Relaxed crystal structures

Al2AsP (I-42d), relaxed in HSE06+D3:
{"group": "I-42d", "cell": {"a": 5.515, "c": 11.024}, "sites": [["Al", "8d", 0.2616, 0.25, 0.125], ["As", "4a", 0, 0, 0], ["P", "4b", 0, 0, 0.5]]}

Al2BiAs (I-42d), relaxed in r2SCAN:
{"group": "I-42d", "cell": {"a": 6.023, "c": 11.953}, "sites": [["Al", "8d", 0.2851, 0.25, 0.125], ["Bi", "4a", 0, 0, 0], ["As", "4b", 0, 0, 0.5]]}
